Relaxed structures from a DFT study of the reaction C4H10O3P* + H* → BuPO3H2 at a full inhibitor layer of butylphosphonic acid (bound by BuPO3H2 + OH* → PC4H10O3* + H2O; 0.7 per nm²) on methylated amorphous SiO2 (a model of SiOCH), with 2.8 Si-CH3 and 1.4 OH per nm²

They can include metastable forms and reference structures, such as a clean host or a free molecule. Learned potentials proposed many of the starting structures, and made any amorphous part.

A slab (C4H18O55Si29), relaxed in r2SCAN+rVV10 with the first 34 atoms held:
106
Lattice="12.0481 0 0 -0.1842 12.0409 0 0 0 27.5" pbc="T T F"
H 6.495 8.504 6
H 1.397 2.37 6.221
H 5.891 4.253 6.189
H 11.44 11.547 6.235
O 0.269 11.591 6.618
O 0.771 2.226 6.933
O 8.161 3.645 7.092
H 10.633 4.226 7.212
Si 6.606 3.958 7.436
Si 6.571 8.685 7.449
Si 0.771 0.764 7.654
O 7.192 10.182 7.743
H 2.94 4.14 7.884
Si 9.444 3.98 8.027
O 5.941 2.668 8.148
O 7.549 7.546 8.092
O 5.076 8.57 8.086
O 2.237 0.405 8.21
O 6.488 5.182 8.481
O 9.145 0.083 8.704
O 11.695 0.874 8.784
O 9.067 5.368 8.81
O 3.884 10.753 8.875
O 9.703 2.679 8.951
Si 7.654 6.183 8.968
Si 7.948 10.878 9
Si 3.326 0.06 9.347
Si 10.2 1.178 9.301
Si 4.285 9.267 9.312
O 8.806 9.659 9.647
O 2.968 8.441 9.835
O 6.863 11.426 10.101
O 5.329 9.28 10.562
O 2.308 11.819 10.685
Si 3.103 4.291 9.337
O 3.168 5.885 9.47
O 4.467 1.143 9.629
Si 5.39 2.45 9.651
O 4.459 3.705 10.026
O 1.869 3.613 10.144
O 7.302 6.439 10.516
Si 2.873 7.014 10.559
O 6.623 2.304 10.705
O 10.342 1.16 10.891
O 1.386 6.727 11.144
Si 9.132 9.421 11.224
O 11.736 3.378 11.478
O 10.6 10 11.498
O 8.965 3.239 11.635
Si 1.316 3.352 11.644
O 4.088 7.076 11.637
Si 7.079 11.491 11.73
Si 10.427 2.52 11.791
O 8.978 7.918 11.753
Si 7.578 2.467 11.991
Si 7.656 6.987 11.997
Si 4.979 8.415 11.95
Si 1.909 0.287 12.103
O 8.069 10.294 12.092
O 1.884 1.926 12.191
O 8.196 0.821 12.311
O 0.193 11.864 12.274
O 6.402 7.904 12.527
O 1.708 4.607 12.617
Si 1.102 6.14 12.636
O 5.816 11.557 12.697
Si 11.275 10.694 12.786
O 4.077 9.32 12.937
O 7.974 5.811 13.021
O 11.631 6.074 13.187
O 2.569 11.559 13.231
O 10.51 1.937 13.29
O 6.828 2.848 13.313
O 0.033 9.529 13.536
O 1.795 7.29 13.564
Si 9.469 0.777 13.691
O 10.076 11.412 13.683
Si 3.305 10.313 13.976
Si 0.996 8.492 14.352
Si 5.836 11.64 14.417
Si 8.294 5.428 14.61
H 6.806 9.435 14.7
O 8.443 3.841 14.81
Si 11.292 6.232 14.816
H 8.122 10.592 14.818
O 6.155 1.111 14.851
O 8.611 1.27 14.911
Si 7.329 2.438 14.931
O 2.219 9.451 14.85
O 4.408 11.002 14.908
O 9.691 6.236 14.964
C 7.077 10.43 15.061
H 5.98 5.817 15.346
O -0.046 7.668 15.297
H 11.597 3.898 15.431
H 6.95 7.286 15.465
H 1.075 4.784 15.622
C 6.962 6.206 15.624
C -0.007 4.842 15.757
H 6.987 10.427 16.15
H 5.7 3.465 16.441
C 6.655 2.952 16.59
H 7.106 6.027 16.69
H 11.842 4.954 16.824
H 7.317 3.619 17.136
H 6.435 2.069 17.189

A molecule (C4H11O3P), relaxed in r2SCAN+rVV10:
19
C4H11O3P
H -2.176 2.271 0.386
C 0.568 -1.763 -1.34
C 0.451 -0.261 -1.565
C 1.123 0.577 -0.477
C 0.62 0.318 0.947
P -1.135 0.579 1.189
O -1.301 2.112 0.758
O -2.092 -0.33 0.544
O -1.261 0.585 2.788
H 1.609 -2.061 -1.188
H -0.012 -2.079 -0.471
H 0.185 -2.316 -2.198
H -0.606 0.008 -1.639
H 0.91 0.005 -2.522
H 2.199 0.378 -0.486
H 0.999 1.638 -0.705
H 0.818 -0.709 1.264
H 1.134 0.97 1.659
H -2.033 0.076 3.058
